Relaxed structures: Im-3m Fe(111) on Fm-3m Co2FeAl(111)

1 cell of Fe(111) on 1 of Co2FeAl(111), with [01-1] along [10-1]; the film is strained by −1.2% and −1.2% in the plane and +1.3% along its normal. The learned potential PET-MAD placed the film on the substrate, for up to three pairs of terminations. DFT then relaxed up to 6 Å on each side of the interface, with the rest of the substrate held and the rest of the film rigid, and the same atoms of each slab alone.

The interface (Al4Co8Fe18), relaxed in r2SCAN+rVV10:
30
Lattice="3.9907 0 0 -1.9953 3.456 0 0 0 38.4" pbc="T T F"
Co 0 0 7.263
Al 1.995 1.152 8.078
Co 0 2.304 8.893
Fe 0 0 9.707
Co 1.995 1.152 10.522
Al 0 2.304 11.336
Co 0 0 12.151
Fe 1.995 1.152 12.966
Co 0 2.304 13.78
Al 3.99 0.001 14.584
Co 1.995 1.153 15.405
Fe -0.002 2.305 16.223
Co 3.988 0.002 17.025
Al 1.993 1.153 17.843
Co -0.001 2.305 18.715
Fe 3.986 0.003 19.453
Fe 1.992 1.154 20.378
Fe -0.005 2.307 21.141
Fe 3.987 0.002 21.972
Fe 1.991 1.155 22.822
Fe -0.003 2.306 23.632
Fe 3.989 0.002 24.474
Fe 1.993 1.154 25.302
Fe -0.001 2.305 26.118
Fe 3.989 0.001 26.953
Fe 1.994 1.153 27.788
Fe -0.001 2.305 28.622
Fe 3.989 0.001 29.457
Fe 1.994 1.153 30.292
Fe -0.001 2.305 31.126

The strained slab of Im-3m Fe(111) alone (Fe14), relaxed in r2SCAN+rVV10:
14
Lattice="3.9907 0 0 -1.9953 3.456 0 0 0 24" pbc="T T F"
Fe 1.987 1.158 6.711
Fe -0.005 2.308 7.513
Fe 3.986 0.004 8.168
Fe 1.992 1.155 9.111
Fe -0.003 2.307 9.944
Fe 3.988 0.002 10.762
Fe 1.993 1.154 11.611
Fe -0.002 2.306 12.417
Fe 3.989 0.002 13.252
Fe 1.994 1.154 14.087
Fe -0.002 2.306 14.921
Fe 3.989 0.002 15.756
Fe 1.994 1.154 16.591
Fe -0.002 2.306 17.425

The interface (Al4Co8Fe18), relaxed in r2SCAN+rVV10:
30
Lattice="3.9907 0 0 -1.9953 3.456 0 0 0 38.4" pbc="T T F"
Al 1.995 1.152 7.293
Co 0 2.304 8.107
Fe 0 0 8.922
Co 1.995 1.152 9.737
Al 0 2.304 10.551
Co 0 0 11.366
Fe 1.995 1.152 12.18
Co 0 2.304 12.995
Al 0 0 13.81
Co 1.996 1.152 14.625
Fe 0 2.304 15.437
Co 0 0 16.257
Al 1.995 1.152 17.062
Co -0.001 2.305 17.924
Fe -0.001 0.001 18.682
Co 1.995 1.153 19.561
Fe 0 2.304 20.327
Fe 0 0.001 21.197
Fe 1.996 1.152 21.98
Fe 0.001 2.304 22.83
Fe 0.001 0 23.663
Fe 1.998 1.151 24.481
Fe 0.001 2.304 25.33
Fe -1.992 3.455 26.136
Fe 1.999 1.151 26.971
Fe 0.004 2.303 27.805
Fe -1.992 3.455 28.64
Fe 1.999 1.151 29.475
Fe 0.004 2.303 30.309
Fe -1.992 3.455 31.144
